Relaxed structures from a DFT study of Sb on Ga's site in GaN (P63mc)

They can include metastable forms and reference structures, such as a clean host or a free molecule. Learned potentials proposed many of the starting structures, and made any amorphous part.

A periodic cell (Ga149N150Sb, charge +1, net moment 1 μB), relaxed in r2SCAN:
300
Lattice="15.919 0 0 -7.9595 13.7863 0 0 0 15.5531" pbc="T T T"
Ga -0.005 1.823 0.009
Ga 3.187 1.823 0.009
Ga 6.369 1.836 0.003
Ga 9.551 1.838 0.002
Ga 12.732 1.836 0.003
Ga -1.601 4.591 0.015
Ga 4.783 4.591 0.015
Ga 7.962 4.594 0.003
Ga 11.139 4.594 0.003
Ga -3.2 7.357 0.009
Ga 6.382 7.357 0.009
Ga 9.551 7.354 0.003
Ga -4.78 10.112 0.002
Ga -1.604 10.121 0.009
Ga 1.591 10.119 0.015
Ga 4.786 10.121 0.009
Ga 7.962 10.112 0.002
Ga -6.368 12.863 0.002
Ga -3.186 12.866 0.003
Ga -0.001 12.871 0.003
Ga 3.184 12.871 0.003
Ga 6.368 12.866 0.003
Ga 1.591 4.536 0.052
Ga -0.052 7.383 0.052
Ga 3.235 7.383 0.052
N -0.001 1.838 1.957
N 3.183 1.838 1.957
N 6.367 1.838 1.953
N 9.551 1.838 1.953
N 12.734 1.838 1.953
N -1.592 4.596 1.96
N 1.591 4.591 1.976
N 4.774 4.596 1.96
N 7.959 4.596 1.953
N 11.142 4.596 1.953
N -3.185 7.353 1.957
N -0.005 7.355 1.976
N 3.187 7.355 1.976
N 6.367 7.353 1.957
N 9.551 7.353 1.953
N -4.777 10.11 1.953
N -1.593 10.11 1.957
N 1.591 10.109 1.96
N 4.775 10.11 1.957
N 7.959 10.11 1.953
N -6.368 12.867 1.953
N -3.185 12.867 1.953
N -0.001 12.867 1.953
N 3.183 12.867 1.953
N 6.367 12.867 1.953
Ga 1.591 0.916 2.597
Ga 4.778 0.917 2.595
Ga 7.96 0.92 2.594
Ga 11.141 0.92 2.594
Ga 14.323 0.917 2.595
Ga -0.009 3.669 2.609
Ga 3.191 3.669 2.609
Ga 6.372 3.673 2.596
Ga 9.551 3.675 2.594
Ga 12.729 3.673 2.596
Ga -1.603 6.431 2.609
Ga 1.591 6.434 2.609
Ga 4.785 6.431 2.609
Ga 7.962 6.432 2.595
Ga 11.139 6.432 2.595
Ga -3.188 9.193 2.597
Ga -0.003 9.202 2.609
Ga 3.186 9.202 2.609
Ga 6.37 9.193 2.597
Ga 9.551 9.191 2.594
Ga -4.777 11.948 2.594
Ga 7.959 11.948 2.594
Ga -1.593 11.952 2.595
Ga 1.591 11.954 2.596
Ga 4.776 11.952 2.595
N 1.591 0.918 4.546
N 4.776 0.919 4.546
N 7.959 0.919 4.545
N 11.142 0.919 4.545
N 14.325 0.919 4.546
N 6.369 3.675 4.546
N 9.551 3.676 4.545
N 12.733 3.675 4.546
N 7.96 6.433 4.546
N 11.142 6.433 4.546
N -3.186 9.192 4.546
N 6.368 9.192 4.546
N 9.551 9.191 4.545
N -4.776 11.948 4.545
N -1.592 11.949 4.546
N 4.775 11.949 4.546
N 7.959 11.948 4.545
N 1.591 11.95 4.546
N -0.002 3.675 4.556
N 3.184 3.675 4.556
N -1.594 6.433 4.556
N 1.591 6.434 4.556
N 4.777 6.433 4.556
N -0.001 9.193 4.556
N 3.184 9.193 4.556
Ga -0.002 1.832 5.185
Ga 3.184 1.832 5.185
Ga 6.368 1.837 5.184
Ga 9.551 1.838 5.184
Ga 12.733 1.837 5.184
Ga -1.598 4.592 5.186
Ga 1.591 4.592 5.189
Ga 4.781 4.592 5.186
Ga 7.961 4.595 5.184
Ga 11.141 4.595 5.184
Ga -3.19 7.355 5.185
Ga -0.004 7.354 5.189
Ga 3.186 7.354 5.189
Ga 6.373 7.355 5.185
Ga 9.551 7.354 5.184
Ga -4.778 10.111 5.184
Ga -1.598 10.114 5.185
Ga 1.591 10.117 5.186
Ga 4.78 10.114 5.185
Ga 7.961 10.111 5.184
Ga -6.368 12.865 5.184
Ga -3.185 12.867 5.184
Ga -0.001 12.869 5.184
Ga 3.183 12.869 5.184
Ga 6.368 12.867 5.184
N -0.001 1.833 7.137
N 3.184 1.833 7.137
N 6.368 1.838 7.137
N 9.551 1.838 7.137
N 12.734 1.838 7.137
N -1.597 4.593 7.137
N 1.591 4.593 7.147
N 4.78 4.593 7.137
N 7.96 4.595 7.137
N 11.142 4.595 7.137
N -3.189 7.355 7.137
N -0.003 7.354 7.147
N 3.185 7.354 7.147
N 6.371 7.355 7.137
N 9.551 7.354 7.137
N -4.778 10.111 7.137
N -1.597 10.113 7.137
N 1.591 10.115 7.137
N 4.779 10.113 7.137
N 7.96 10.111 7.137
N -6.368 12.866 7.137
N -3.185 12.867 7.137
N -0.001 12.868 7.137
N 3.183 12.868 7.137
N 6.368 12.867 7.137
Ga 1.591 0.915 7.773
Ga 4.778 0.916 7.773
Ga 7.96 0.92 7.774
Ga 11.141 0.92 7.774
Ga 14.323 0.916 7.773
Ga -0.01 3.668 7.762
Ga 3.192 3.668 7.762
Ga 6.373 3.673 7.774
Ga 9.551 3.675 7.774
Ga 12.729 3.673 7.774
Ga -1.605 6.43 7.762
Ga 1.591 6.434 7.761
Ga 4.787 6.43 7.762
Ga 7.963 6.432 7.773
Ga 11.139 6.432 7.773
Ga -3.188 9.193 7.773
Ga -0.003 9.203 7.762
Ga 3.186 9.203 7.762
Ga 6.371 9.193 7.773
Ga 9.551 9.192 7.774
Ga -4.777 11.948 7.774
Ga 7.959 11.948 7.774
Ga -1.594 11.952 7.773
Ga 1.591 11.955 7.774
Ga 4.776 11.952 7.773
N 1.591 0.918 9.729
N 4.778 0.918 9.728
N 7.96 0.92 9.728
N 11.142 0.92 9.728
N 14.324 0.918 9.728
N -0.011 3.669 9.723
N 3.193 3.669 9.723
N 6.369 3.675 9.73
N 9.551 3.676 9.728
N 12.732 3.675 9.73
N -1.604 6.429 9.723
N 1.591 6.434 9.748
N 4.787 6.429 9.723
N 7.961 6.432 9.728
N 11.14 6.432 9.728
N -3.186 9.192 9.729
N -0.002 9.204 9.723
N 3.184 9.204 9.723
N 6.368 9.192 9.729
N 9.551 9.191 9.728
N -4.776 11.948 9.728
N 7.959 11.948 9.728
N -1.593 11.951 9.728
N 1.591 11.951 9.73
N 4.775 11.951 9.728
Ga 1.591 4.565 10.291
Ga -0.028 7.368 10.291
Ga 3.21 7.368 10.291
Ga -0.004 1.826 10.361
Ga 3.186 1.826 10.361
Ga 6.369 1.836 10.366
Ga 9.551 1.838 10.366
Ga 12.732 1.836 10.366
Ga -1.601 4.591 10.36
Ga 4.784 4.591 10.36
Ga 7.962 4.595 10.366
Ga 11.139 4.595 10.366
Ga -3.197 7.356 10.361
Ga 6.379 7.356 10.361
Ga 9.551 7.355 10.364
Ga -4.78 10.112 10.366
Ga -1.602 10.119 10.361
Ga 1.591 10.12 10.36
Ga 4.784 10.119 10.361
Ga 7.962 10.112 10.366
Ga -6.368 12.864 10.366
Ga -3.186 12.866 10.364
Ga -0.002 12.871 10.366
Ga 3.184 12.871 10.366
Ga 6.368 12.866 10.364
N -0.003 1.823 12.317
N 3.186 1.823 12.317
N 6.367 1.836 12.321
N 9.551 1.838 12.32
N 12.735 1.836 12.321
N 1.591 4.515 12.288
N -1.593 4.595 12.322
N 4.776 4.595 12.322
N 7.96 4.597 12.321
N 11.141 4.597 12.321
N -3.199 7.358 12.317
N -0.07 7.393 12.288
N 3.253 7.393 12.288
N 6.382 7.358 12.317
N 9.551 7.356 12.318
N -4.779 10.111 12.32
N -1.605 10.12 12.317
N 1.591 10.111 12.322
N 4.787 10.12 12.317
N 7.961 10.111 12.32
N -6.368 12.865 12.32
N -3.188 12.865 12.318
N -0.002 12.868 12.321
N 3.185 12.868 12.321
N 6.37 12.865 12.318
Ga 1.591 0.907 12.964
Ga 4.783 0.907 12.961
Ga 7.961 0.921 12.961
Ga 11.14 0.921 12.961
Ga 14.318 0.907 12.961
Ga -0.05 3.624 12.975
Ga 3.233 3.624 12.975
Ga 6.382 3.668 12.962
Ga 9.551 3.674 12.961
Ga 12.72 3.668 12.962
Ga -1.663 6.417 12.975
Sb 1.591 6.434 12.958
Ga 4.845 6.417 12.975
Ga 7.973 6.432 12.961
Ga 11.128 6.432 12.961
Ga -3.195 9.197 12.964
Ga 6.378 9.197 12.964
Ga 9.551 9.193 12.961
Ga -0.021 9.26 12.975
Ga 3.204 9.26 12.975
Ga -4.778 11.947 12.961
Ga 7.96 11.947 12.961
Ga -1.599 11.961 12.961
Ga 1.591 11.965 12.962
Ga 4.781 11.961 12.961
N 1.591 0.919 14.915
N 4.777 0.919 14.913
N 7.959 0.919 14.913
N 11.142 0.919 14.913
N 14.325 0.919 14.913
N -0.001 3.675 14.918
N 3.184 3.675 14.918
N 6.366 3.677 14.914
N 9.551 3.676 14.913
N 12.736 3.677 14.914
N -1.594 6.434 14.918
N 4.776 6.434 14.918
N 7.96 6.432 14.913
N 11.141 6.432 14.913
N -3.184 9.191 14.915
N -0.001 9.192 14.918
N 3.184 9.192 14.918
N 6.367 9.191 14.915
N 9.551 9.19 14.913
N -4.776 11.948 14.913
N 1.591 11.947 14.914
N 7.958 11.948 14.913
N -1.592 11.95 14.913
N 4.775 11.95 14.913
N 1.591 6.434 15.004

A periodic cell (Ga149N150Sb), relaxed in r2SCAN:
300
Lattice="15.919 0 0 -7.9595 13.7863 0 0 0 15.5531" pbc="T T T"
Ga -0.005 1.824 0.008
Ga 3.187 1.824 0.008
Ga 6.369 1.837 0.003
Ga 9.551 1.838 0.002
Ga 12.732 1.837 0.003
Ga -1.598 4.592 0.014
Ga 4.781 4.592 0.014
Ga 7.961 4.594 0.003
Ga 11.14 4.595 0.003
Ga -3.198 7.356 0.008
Ga 6.381 7.356 0.008
Ga 9.551 7.354 0.004
Ga -4.779 10.112 0.002
Ga -1.603 10.12 0.008
Ga 1.591 10.117 0.014
Ga 4.785 10.12 0.008
Ga 7.962 10.112 0.002
Ga -6.368 12.864 0.002
Ga -3.186 12.867 0.004
Ga -0.001 12.87 0.003
Ga 3.184 12.87 0.003
Ga 6.368 12.867 0.004
Ga 1.591 4.541 0.055
Ga -0.048 7.38 0.055
Ga 3.231 7.38 0.056
N -0.002 1.837 1.957
N 3.184 1.837 1.957
N 6.367 1.838 1.953
N 9.551 1.838 1.953
N 12.734 1.838 1.953
N -1.592 4.596 1.961
N 1.591 4.587 1.983
N 4.775 4.596 1.961
N 7.959 4.595 1.953
N 11.142 4.595 1.953
N -3.186 7.353 1.957
N -0.008 7.357 1.983
N 3.191 7.357 1.983
N 6.369 7.353 1.957
N 9.551 7.354 1.954
N -4.777 10.11 1.953
N -1.593 10.111 1.957
N 1.591 10.11 1.961
N 4.776 10.111 1.957
N 7.959 10.11 1.953
N -6.368 12.867 1.953
N -3.185 12.867 1.954
N -0.001 12.868 1.953
N 3.183 12.868 1.953
N 6.368 12.867 1.954
Ga 1.591 0.916 2.596
Ga 4.778 0.917 2.595
Ga 7.96 0.92 2.594
Ga 11.142 0.92 2.594
Ga 14.324 0.917 2.595
Ga -0.009 3.668 2.61
Ga 3.191 3.668 2.61
Ga 6.372 3.674 2.595
Ga 9.551 3.675 2.594
Ga 12.73 3.674 2.595
Ga -1.604 6.431 2.61
Ga 1.591 6.434 2.605
Ga 4.786 6.431 2.61
Ga 7.962 6.432 2.595
Ga 11.139 6.432 2.595
Ga -3.187 9.193 2.596
Ga -0.004 9.202 2.61
Ga 3.186 9.202 2.61
Ga 6.37 9.193 2.596
Ga 9.551 9.191 2.594
Ga -4.777 11.948 2.594
Ga 7.959 11.948 2.594
Ga -1.593 11.952 2.595
Ga 1.591 11.954 2.595
Ga 4.776 11.952 2.595
N 1.591 0.918 4.546
N 4.776 0.918 4.546
N 7.959 0.919 4.545
N 11.142 0.919 4.545
N 14.325 0.918 4.546
N 6.37 3.675 4.545
N 9.551 3.676 4.545
N 12.732 3.675 4.545
N 7.96 6.433 4.546
N 11.141 6.433 4.546
N -3.186 9.192 4.546
N 6.368 9.192 4.546
N 9.551 9.191 4.545
N -4.776 11.948 4.545
N -1.593 11.95 4.546
N 4.775 11.95 4.546
N 7.959 11.948 4.545
N 1.591 11.951 4.545
N -0.003 3.674 4.557
N 3.185 3.674 4.557
N -1.596 6.433 4.557
N 1.591 6.434 4.555
N 4.778 6.433 4.557
N -0.002 9.194 4.557
N 3.184 9.194 4.557
Ga -0.002 1.832 5.185
Ga 3.184 1.832 5.185
Ga 6.368 1.837 5.185
Ga 9.551 1.838 5.184
Ga 12.733 1.837 5.185
Ga -1.599 4.592 5.186
Ga 1.591 4.592 5.188
Ga 4.781 4.592 5.186
Ga 7.961 4.595 5.185
Ga 11.141 4.595 5.185
Ga -3.191 7.355 5.185
Ga -0.003 7.354 5.188
Ga 3.186 7.354 5.188
Ga 6.373 7.355 5.185
Ga 9.551 7.354 5.184
Ga -4.778 10.111 5.185
Ga -1.598 10.114 5.185
Ga 1.591 10.117 5.186
Ga 4.78 10.114 5.185
Ga 7.961 10.111 5.185
Ga -6.368 12.865 5.185
Ga -3.185 12.867 5.184
Ga -0.001 12.869 5.185
Ga 3.183 12.869 5.185
Ga 6.368 12.867 5.184
N -0.001 1.832 7.137
N 3.184 1.832 7.137
N 6.368 1.837 7.137
N 9.551 1.838 7.137
N 12.734 1.837 7.137
N -1.598 4.592 7.136
N 1.591 4.593 7.145
N 4.781 4.592 7.136
N 7.96 4.595 7.137
N 11.141 4.595 7.137
N -3.19 7.355 7.137
N -0.003 7.354 7.145
N 3.186 7.354 7.145
N 6.372 7.355 7.137
N 9.551 7.354 7.137
N -4.778 10.111 7.137
N -1.597 10.113 7.137
N 1.591 10.116 7.136
N 4.78 10.113 7.137
N 7.96 10.111 7.137
N -6.368 12.866 7.137
N -3.185 12.867 7.137
N -0.001 12.868 7.137
N 3.183 12.868 7.137
N 6.368 12.867 7.137
Ga 1.591 0.915 7.774
Ga 4.778 0.917 7.774
Ga 7.96 0.92 7.775
Ga 11.142 0.92 7.775
Ga 14.324 0.917 7.774
Ga -0.01 3.668 7.761
Ga 3.193 3.669 7.761
Ga 6.372 3.673 7.776
Ga 9.551 3.675 7.775
Ga 12.729 3.673 7.776
Ga -1.604 6.429 7.761
Ga 1.591 6.434 7.763
Ga 4.787 6.429 7.761
Ga 7.962 6.433 7.774
Ga 11.139 6.433 7.774
Ga -3.188 9.193 7.774
Ga -0.003 9.203 7.761
Ga 3.185 9.203 7.761
Ga 6.371 9.193 7.774
Ga 9.551 9.191 7.775
Ga -4.777 11.948 7.775
Ga 7.959 11.948 7.775
Ga -1.593 11.952 7.774
Ga 1.591 11.954 7.776
Ga 4.776 11.952 7.774
N 1.591 0.918 9.729
N 4.778 0.918 9.728
N 7.96 0.92 9.729
N 11.142 0.92 9.729
N 14.324 0.918 9.728
N -0.013 3.668 9.718
N 3.195 3.668 9.718
N 6.37 3.674 9.73
N 9.551 3.675 9.729
N 12.731 3.674 9.73
N -1.606 6.427 9.718
N 1.591 6.434 9.745
N 4.788 6.427 9.718
N 7.962 6.432 9.728
N 11.14 6.432 9.728
N -3.186 9.192 9.729
N -0.002 9.206 9.718
N 3.184 9.206 9.718
N 6.368 9.192 9.729
N 9.551 9.191 9.728
N -4.776 11.948 9.728
N 7.959 11.948 9.728
N -1.593 11.951 9.728
N 1.591 11.952 9.73
N 4.775 11.951 9.728
Ga 1.591 4.563 10.294
Ga -0.029 7.369 10.294
Ga 3.211 7.369 10.294
Ga -0.004 1.827 10.362
Ga 3.186 1.827 10.362
Ga 6.369 1.836 10.367
Ga 9.551 1.838 10.367
Ga 12.732 1.836 10.367
Ga -1.6 4.591 10.36
Ga 4.783 4.591 10.36
Ga 7.962 4.595 10.367
Ga 11.139 4.595 10.367
Ga -3.195 7.356 10.362
Ga 6.378 7.356 10.362
Ga 9.551 7.354 10.366
Ga -4.779 10.112 10.367
Ga -1.601 10.118 10.362
Ga 1.591 10.119 10.36
Ga 4.783 10.118 10.362
Ga 7.962 10.112 10.367
Ga -6.368 12.864 10.367
Ga -3.186 12.867 10.366
Ga -0.002 12.871 10.367
Ga 3.184 12.871 10.367
Ga 6.368 12.867 10.366
N -0.006 1.819 12.318
N 3.188 1.819 12.318
N 6.367 1.836 12.321
N 9.551 1.838 12.321
N 12.734 1.836 12.321
N 1.591 4.495 12.278
N -1.594 4.595 12.321
N 4.776 4.595 12.321
N 7.961 4.596 12.321
N 11.141 4.596 12.321
N -3.204 7.358 12.318
N -0.088 7.403 12.278
N 3.27 7.403 12.278
N 6.386 7.358 12.318
N 9.551 7.356 12.319
N -4.779 10.112 12.32
N -1.607 10.124 12.318
N 1.591 10.111 12.321
N 4.789 10.124 12.318
N 7.962 10.112 12.32
N -6.368 12.864 12.32
N -3.188 12.866 12.319
N -0.002 12.869 12.321
N 3.185 12.869 12.321
N 6.37 12.865 12.319
Ga 1.591 0.908 12.963
Ga 4.783 0.907 12.962
Ga 7.961 0.921 12.961
Ga 11.14 0.921 12.961
Ga 14.318 0.907 12.962
Ga -0.045 3.625 12.973
Ga 3.228 3.625 12.973
Ga 6.38 3.669 12.962
Ga 9.551 3.674 12.961
Ga 12.722 3.669 12.962
Ga -1.659 6.421 12.973
Sb 1.591 6.434 12.962
Ga 4.842 6.421 12.973
Ga 7.973 6.432 12.962
Ga 11.128 6.432 12.962
Ga -3.194 9.197 12.963
Ga 6.377 9.196 12.963
Ga 9.551 9.192 12.961
Ga -0.023 9.255 12.973
Ga 3.205 9.255 12.973
Ga -4.778 11.947 12.961
Ga 7.96 11.947 12.961
Ga -1.599 11.961 12.962
Ga 1.591 11.963 12.962
Ga 4.781 11.961 12.962
N 1.591 0.919 14.915
N 4.777 0.918 14.914
N 7.96 0.92 14.914
N 11.142 0.92 14.914
N 14.324 0.918 14.914
N -0.001 3.675 14.918
N 3.183 3.675 14.918
N 6.365 3.677 14.914
N 9.551 3.676 14.914
N 12.736 3.677 14.914
N -1.594 6.435 14.918
N 4.777 6.435 14.918
N 7.961 6.432 14.914
N 11.141 6.432 14.914
N -3.185 9.191 14.915
N -0.002 9.192 14.918
N 3.185 9.192 14.918
N 6.367 9.191 14.915
N 9.551 9.19 14.914
N -4.776 11.948 14.914
N 1.591 11.947 14.914
N 7.958 11.948 14.914
N -1.592 11.951 14.914
N 4.775 11.951 14.914
N 1.591 6.434 15.036

A periodic cell (Ga149N150Sb, charge +2), relaxed in HSEsol:
300
Lattice="15.8109 0 0 -7.9054 13.6926 0 0 0 15.4283" pbc="T T T"
Ga 3.153 1.837 -0.001
Ga 6.323 1.84 0.003
Ga 9.493 1.837 -0.001
Ga -1.582 4.545 0
Ga 1.586 4.552 -0.001
Ga 4.744 4.566 -0.001
Ga 7.902 4.566 -0.001
Ga 11.06 4.552 -0.001
Ga -3.182 7.227 0.018
Ga 0.017 7.227 0.018
Ga 3.174 7.296 0.003
Ga 6.323 7.3 -0.001
Ga 9.473 7.296 0.003
Ga 4.756 10.042 -0.001
Ga 7.89 10.042 -0.001
Ga -4.82 10.064 0.018
Ga 1.655 10.064 0.018
Ga -6.343 12.79 0
Ga -3.22 12.834 0.018
Ga 0.056 12.834 0.018
Ga 3.178 12.79 0
N -0.001 1.826 1.935
N 3.16 1.825 1.936
N 6.323 1.824 1.939
N 9.486 1.825 1.936
N 12.647 1.826 1.935
N -1.582 4.567 1.937
N 1.579 4.564 1.936
N 4.741 4.564 1.936
N 7.905 4.564 1.936
N 11.067 4.564 1.936
N -3.162 7.303 1.94
N -0.003 7.303 1.941
N 3.159 7.304 1.939
N 6.323 7.304 1.936
N 9.487 7.304 1.939
N -4.743 10.043 1.94
N 1.579 10.043 1.941
N 4.742 10.042 1.936
N 7.904 10.042 1.936
N -6.324 12.779 1.937
N -3.164 12.778 1.94
N -0.001 12.778 1.941
N 3.159 12.779 1.937
N 6.323 12.78 1.935
N -1.582 10.041 1.966
Ga 1.577 0.916 2.573
Ga 4.738 0.93 2.581
Ga 7.908 0.93 2.581
Ga 11.069 0.916 2.573
Ga 14.228 0.913 2.571
Ga -0.001 3.648 2.573
Ga 12.647 3.648 2.573
Ga 3.162 3.652 2.573
Ga 6.323 3.656 2.573
Ga 9.484 3.653 2.573
Ga -1.582 6.377 2.589
Ga 1.593 6.378 2.581
Ga 4.746 6.388 2.573
Ga 7.9 6.388 2.573
Ga 11.053 6.378 2.581
Ga -3.219 9.096 2.617
Ga 0.055 9.096 2.617
Ga 3.178 9.124 2.581
Ga 6.323 9.127 2.573
Ga 9.468 9.123 2.581
Ga -4.756 11.874 2.589
Ga -1.582 11.932 2.617
Ga 1.591 11.874 2.589
Ga 4.746 11.868 2.573
Ga 7.9 11.868 2.573
N 1.58 0.913 4.509
N 4.742 0.911 4.513
N 7.904 0.911 4.513
N 11.066 0.913 4.509
N 14.228 0.913 4.508
N -0.001 3.652 4.509
N 3.161 3.652 4.509
N 6.323 3.651 4.509
N 9.485 3.652 4.509
N 12.647 3.652 4.509
N -1.582 6.392 4.517
N 1.578 6.392 4.513
N 4.742 6.39 4.509
N 7.905 6.39 4.509
N 11.068 6.392 4.513
N -3.162 9.13 4.523
N -0.003 9.13 4.523
N 3.159 9.129 4.513
N 6.323 9.129 4.509
N 9.487 9.129 4.513
N -4.743 11.866 4.517
N -1.582 11.865 4.523
N 1.578 11.866 4.517
N 4.741 11.867 4.509
N 7.905 11.867 4.509
Ga -0.003 1.825 5.143
Ga 3.158 1.828 5.145
Ga 6.323 1.83 5.147
Ga 9.488 1.828 5.145
Ga 12.649 1.825 5.143
Ga -1.582 4.558 5.147
Ga 1.58 4.561 5.145
Ga 4.742 4.565 5.143
Ga 7.904 4.565 5.143
Ga 11.066 4.561 5.145
Ga 3.164 7.301 5.147
Ga 6.323 7.303 5.143
Ga 9.482 7.301 5.147
Ga 4.745 10.043 5.145
Ga 7.901 10.043 5.145
Ga -6.332 12.783 5.147
Ga 3.167 12.783 5.147
Ga 6.323 12.781 5.143
Ga -3.165 7.294 5.159
Ga 0 7.294 5.159
Ga -4.754 10.045 5.159
Ga -1.582 10.041 5.166
Ga 1.589 10.045 5.159
Ga -3.171 12.786 5.159
Ga 0.006 12.786 5.159
N -0.002 1.826 7.08
N 3.16 1.826 7.081
N 6.323 1.826 7.083
N 9.486 1.826 7.082
N 12.647 1.826 7.08
N -1.582 4.564 7.082
N 1.579 4.564 7.081
N 4.742 4.564 7.08
N 7.904 4.564 7.08
N 11.067 4.564 7.081
N -3.164 7.304 7.091
N -0.001 7.304 7.091
N 3.161 7.303 7.083
N 6.323 7.303 7.08
N 9.485 7.303 7.083
N -4.744 10.041 7.092
N -1.582 10.041 7.097
N 1.579 10.041 7.092
N 4.742 10.042 7.081
N 7.904 10.042 7.081
N -6.326 12.78 7.083
N -3.163 12.78 7.092
N -0.002 12.78 7.092
N 3.161 12.78 7.083
N 6.323 12.78 7.08
Ga 1.578 0.915 7.713
Ga 4.741 0.919 7.714
Ga 7.905 0.919 7.714
Ga 11.068 0.915 7.713
Ga 14.228 0.913 7.712
Ga -0.001 3.649 7.713
Ga 12.647 3.649 7.713
Ga 3.162 3.652 7.712
Ga 6.323 3.654 7.712
Ga 9.484 3.652 7.712
Ga -1.582 6.384 7.716
Ga 1.585 6.386 7.714
Ga 4.744 6.389 7.712
Ga 7.902 6.389 7.712
Ga 11.061 6.386 7.714
Ga -3.167 9.127 7.723
Ga 0.002 9.127 7.723
Ga 3.167 9.126 7.714
Ga 6.323 9.128 7.712
Ga 9.479 9.126 7.714
Ga -4.75 11.87 7.716
Ga -1.582 11.871 7.723
Ga 1.585 11.87 7.716
Ga 4.744 11.868 7.713
Ga 7.902 11.868 7.713
N 1.579 0.914 9.652
N 4.742 0.916 9.654
N 7.905 0.916 9.654
N 11.067 0.914 9.652
N 14.228 0.913 9.651
N -0.001 3.651 9.652
N 3.162 3.652 9.651
N 6.323 3.653 9.651
N 9.484 3.652 9.651
N 12.647 3.651 9.652
N -1.582 6.387 9.656
N 1.583 6.388 9.654
N 4.743 6.39 9.651
N 7.903 6.39 9.651
N 11.064 6.388 9.654
N -3.165 9.128 9.67
N 0 9.128 9.67
N 3.164 9.127 9.654
N 6.323 9.128 9.651
N 9.482 9.127 9.654
N -4.748 11.869 9.656
N -1.582 11.869 9.67
N 1.583 11.869 9.656
N 4.743 11.867 9.652
N 7.903 11.867 9.652
Ga -0.003 1.825 10.281
Ga 3.157 1.829 10.28
Ga 6.323 1.831 10.28
Ga 9.489 1.829 10.28
Ga 12.649 1.825 10.281
Ga -1.582 4.557 10.282
Ga 1.581 4.56 10.28
Ga 4.743 4.565 10.28
Ga 7.904 4.565 10.281
Ga 11.065 4.56 10.28
Ga -3.167 7.29 10.273
Ga 0.002 7.29 10.273
Ga 3.166 7.3 10.28
Ga 6.323 7.302 10.281
Ga 9.481 7.3 10.28
Ga -4.757 10.045 10.273
Ga -1.582 10.041 10.272
Ga 1.593 10.045 10.273
Ga 4.747 10.043 10.28
Ga 7.9 10.043 10.28
Ga -6.332 12.784 10.281
Ga -3.173 12.789 10.273
Ga 0.008 12.789 10.273
Ga 3.168 12.784 10.281
Ga 6.323 12.782 10.281
N -0.002 1.825 12.222
N 3.158 1.827 12.222
N 6.323 1.827 12.223
N 9.488 1.827 12.222
N 12.648 1.826 12.222
N -1.582 4.562 12.225
N 1.579 4.562 12.222
N 4.742 4.564 12.221
N 7.904 4.564 12.221
N 11.067 4.562 12.222
N -3.165 7.293 12.225
N 0 7.293 12.225
N 3.162 7.302 12.223
N 6.323 7.303 12.221
N 9.484 7.302 12.223
N -4.754 10.045 12.225
N 1.589 10.045 12.225
N 4.744 10.043 12.222
N 7.902 10.043 12.222
N -6.327 12.781 12.224
N -3.171 12.786 12.225
N 0.006 12.786 12.225
N 3.163 12.781 12.224
N 6.323 12.781 12.222
N -1.582 10.041 12.255
Ga 4.739 0.929 12.846
Ga 7.907 0.929 12.846
Ga 3.163 3.653 12.85
Ga 9.483 3.653 12.85
Ga -1.582 6.378 12.847
Ga 1.592 6.379 12.846
Ga 11.054 6.379 12.846
Ga -3.189 9.114 12.775
Ga 0.025 9.114 12.776
Ga 3.176 9.124 12.846
Ga 6.323 9.126 12.85
Ga 9.47 9.124 12.846
Ga -4.755 11.873 12.847
Ga -1.582 11.897 12.776
Ga 1.591 11.873 12.847
Ga 1.577 0.916 12.851
Ga 11.069 0.916 12.851
Ga 14.228 0.913 12.852
Ga 0 3.647 12.851
Ga 12.646 3.647 12.851
Ga 6.323 3.656 12.851
Ga 4.746 6.388 12.851
Ga 7.9 6.388 12.851
Ga 4.746 11.868 12.851
Ga 7.9 11.868 12.851
N 1.582 0.914 14.793
N 4.744 0.923 14.79
N 7.902 0.923 14.79
N 11.064 0.914 14.793
N 14.228 0.913 14.793
N 0.001 3.653 14.793
N 3.164 3.654 14.791
N 6.323 3.654 14.792
N 9.482 3.654 14.791
N 12.645 3.653 14.793
N -1.582 6.393 14.796
N 1.589 6.387 14.79
N 4.744 6.389 14.792
N 7.903 6.389 14.792
N 11.057 6.387 14.79
N -3.197 9.109 14.782
N 0.032 9.109 14.782
N 3.168 9.122 14.79
N 6.323 9.125 14.791
N 9.478 9.122 14.79
N -4.742 11.866 14.795
N -1.582 11.906 14.782
N 1.578 11.866 14.796
N 4.742 11.865 14.793
N 7.904 11.865 14.793
Ga -0.003 1.825 15.426
Ga 12.649 1.825 15.426
Sb -1.582 10.042 15.415
Ga 6.323 12.783 15.426
